Relaxed structures: Pm-3m SrHg(110) on Fd-3m C(100)

3 cells of SrHg(110) on 10 of C(100), with [1-10] along [01-3]; the film is strained by +0.8% and −5.0% in the plane and +1.9% along its normal. The learned potential PET-MAD placed the film on the substrate, for up to three pairs of terminations. DFT then relaxed up to 6 Å on each side of the interface, with the rest of the substrate held and the rest of the film rigid, and the same atoms of each slab alone.

The interface (160 C, 20 H, 15 Hg and 15 Sr atoms), relaxed in r2SCAN+rVV10:
210
Lattice="2.5165 5.0329 0 -10.0658 5.0329 0 0 0 40.96" pbc="T T F"
H -0.246 1.26 6.609
H -5.279 3.776 6.609
H -2.762 3.776 6.609
H -0.246 3.776 6.609
H -7.795 6.293 6.609
H -5.279 6.293 6.609
H -2.762 6.293 6.609
H -0.246 6.293 6.609
H -7.795 8.809 6.609
H -5.279 8.809 6.609
H -1.362 1.256 7.374
H -6.395 3.772 7.374
H -3.878 3.772 7.374
H -1.362 3.772 7.374
H 1.155 3.772 7.374
H -8.911 6.288 7.374
H -6.395 6.288 7.374
H -3.878 6.288 7.374
H -1.362 6.288 7.374
H -6.395 8.805 7.374
C -2.368 1.259 7.626
C 0.149 1.259 7.626
C -7.401 3.776 7.626
C -4.884 3.776 7.626
C -2.368 3.775 7.626
C 0.148 3.775 7.626
C -7.401 6.292 7.626
C -4.884 6.292 7.626
C -2.368 6.292 7.626
C -7.401 8.808 7.626
C -2.522 2.517 8.461
C -0.005 2.517 8.461
C -7.555 5.034 8.461
C -5.038 5.034 8.461
C -2.522 5.034 8.461
C -0.005 5.034 8.461
C 2.511 5.034 8.461
C -7.555 7.55 8.461
C -5.038 7.55 8.461
C -2.522 7.55 8.461
C -3.776 2.517 9.36
C -1.26 2.517 9.36
C 1.257 2.517 9.36
C -8.809 5.033 9.36
C -6.293 5.033 9.36
C -3.776 5.033 9.36
C -1.26 5.033 9.36
C 1.257 5.033 9.36
C -6.293 7.55 9.36
C -3.776 7.55 9.36
C -1.258 1.258 10.243
C -6.291 3.775 10.243
C -3.774 3.775 10.243
C -1.258 3.775 10.243
C 1.259 3.774 10.243
C -8.807 6.291 10.243
C -6.291 6.291 10.243
C -3.774 6.291 10.243
C -1.258 6.291 10.243
C -6.291 8.807 10.243
C -2.517 1.258 11.132
C 0 1.258 11.132
C -7.549 3.774 11.132
C -5.033 3.774 11.132
C -2.517 3.774 11.132
C 0 3.774 11.132
C -7.55 6.291 11.132
C -5.033 6.291 11.132
C -2.517 6.291 11.132
C -7.55 8.807 11.132
C 0 0 12.017
C -5.033 2.517 12.017
C -2.517 2.517 12.017
C 0 2.517 12.017
C -7.549 5.033 12.017
C -5.033 5.033 12.017
C -2.517 5.033 12.017
C 0 5.033 12.017
C -7.549 7.549 12.017
C -5.033 7.549 12.017
C -3.775 2.517 12.907
C -1.258 2.517 12.907
C 1.258 2.517 12.907
C -8.808 5.033 12.907
C -6.291 5.033 12.907
C -3.775 5.033 12.907
C -1.258 5.033 12.907
C 1.258 5.033 12.907
C -6.291 7.549 12.907
C -3.775 7.549 12.907
C -1.258 1.258 13.797
C -6.291 3.775 13.797
C -3.775 3.775 13.797
C -1.258 3.775 13.797
C 1.258 3.775 13.797
C -8.808 6.291 13.797
C -6.291 6.291 13.797
C -3.775 6.291 13.797
C -1.258 6.291 13.797
C -6.291 8.808 13.797
C -2.516 1.258 14.686
C 0 1.258 14.686
C -7.549 3.775 14.686
C -5.033 3.775 14.686
C -2.517 3.775 14.686
C 0 3.775 14.686
C -7.549 6.291 14.686
C -5.033 6.291 14.686
C -2.517 6.291 14.686
C -7.549 8.808 14.686
C 0 0 15.576
C -5.033 2.517 15.576
C -2.517 2.517 15.576
C 0 2.517 15.576
C -7.549 5.033 15.576
C -5.033 5.033 15.576
C -2.517 5.033 15.576
C 0 5.033 15.576
C -7.549 7.549 15.576
C -5.033 7.549 15.576
C -3.775 2.517 16.466
C -1.258 2.517 16.466
C 1.258 2.517 16.466
C -8.808 5.033 16.466
C -6.291 5.033 16.466
C -3.775 5.033 16.466
C -1.258 5.033 16.466
C 1.258 5.033 16.466
C -6.291 7.549 16.466
C -3.775 7.549 16.466
C -3.768 3.776 17.345
C 1.249 3.775 17.35
C -8.815 6.29 17.347
C -1.25 6.29 17.346
C -1.261 1.255 17.351
C -6.294 3.786 17.371
C -1.253 3.777 17.353
C -6.29 6.281 17.372
C -3.773 6.305 17.357
C -6.293 8.795 17.357
C -0.007 1.275 18.227
C -5.02 3.814 18.243
C -2.507 3.755 18.223
C -2.506 6.323 18.215
C -7.561 8.783 18.215
C -0.003 3.802 18.265
C -7.561 6.262 18.25
C -5.025 6.295 18.288
C 0.005 6.256 18.257
C -5.039 8.797 18.293
C -2.499 5.049 19.03
C 2.502 5.022 19.037
C -2.51 2.418 19.13
C -5.002 2.6 19.104
C -0.008 2.598 19.142
C -7.584 7.486 19.108
C -7.599 5.016 19.179
C -4.992 5.048 19.184
C 0.006 5.033 19.237
C -5.038 7.543 19.196
C -3.764 2.516 20.025
C 1.25 2.512 20.033
C -8.9 5.013 20.014
C -3.672 5.055 20.021
C -1.258 2.51 20.066
C -6.268 5.039 20.137
C -1.342 5.046 20.059
C 1.359 5.027 20.055
C -6.358 7.506 20.076
C -3.714 7.594 20.08
C -3.276 3.766 20.756
C -1.785 3.779 20.754
C -9.244 6.277 20.763
C -3.289 6.324 20.787
C -1.739 6.319 20.818
C -6.759 8.785 20.8
C -0.74 1.256 20.863
C -6.273 3.775 20.93
C 1.713 3.767 20.867
C -6.364 6.288 20.947
Sr -4.738 5.09 22.742
Hg -5.176 8.655 22.725
Hg 1.292 5.085 22.952
Sr -7.915 7.027 22.957
Sr -1.292 3.174 23.106
Hg -1.646 6.612 23.097
Sr -3.476 7.669 25.726
Hg -3.08 4.323 25.77
Hg -6.367 5.97 25.84
Sr -6.793 9.347 25.775
Hg 0.369 2.595 25.935
Sr -0.119 5.949 25.884
Sr -1.365 3.457 28.643
Sr -4.72 5.135 28.643
Hg 1.571 5.135 28.643
Sr -8.075 6.812 28.643
Hg -1.784 6.812 28.643
Hg -5.139 8.49 28.643
Sr -0.105 5.976 31.444
Sr -3.46 7.654 31.444
Sr -6.815 9.331 31.444
Hg 0.315 2.622 31.53
Hg -3.04 4.3 31.53
Hg -6.395 5.978 31.53
Hg 1.57 5.135 34.199
Hg -1.786 6.813 34.199
Hg -5.141 8.49 34.199
Sr -1.364 3.46 34.332
Sr -4.719 5.138 34.332
Sr -8.075 6.816 34.332

The strained slab of Pm-3m SrHg(110) alone (15 Hg and 15 Sr atoms), relaxed in r2SCAN+rVV10:
30
Lattice="2.5165 5.0329 0 -10.0658 5.0329 0 0 0 25.6" pbc="T T F"
Sr -1.401 3.468 7.102
Sr -4.757 5.147 7.119
Sr -8.113 6.824 7.103
Hg 1.532 5.142 7.243
Hg -1.823 6.82 7.244
Hg -5.177 8.498 7.244
Hg 0.274 2.628 9.913
Hg -3.075 4.301 9.92
Hg -6.44 5.984 9.917
Sr -0.146 5.983 10.007
Sr -3.498 7.66 10.008
Sr -6.854 9.338 10.006
Sr -1.406 3.463 12.809
Sr -4.761 5.14 12.809
Hg 1.53 5.14 12.809
Sr -8.116 6.818 12.809
Hg -1.825 6.818 12.809
Hg -5.18 8.495 12.809
Sr -0.146 5.981 15.611
Sr -3.501 7.659 15.611
Sr -6.856 9.337 15.611
Hg 0.274 2.628 15.696
Hg -3.081 4.306 15.696
Hg -6.436 5.983 15.696
Hg 1.529 5.14 18.366
Hg -1.827 6.818 18.366
Hg -5.182 8.496 18.366
Sr -1.405 3.466 18.498
Sr -4.76 5.144 18.498
Sr -8.116 6.821 18.498
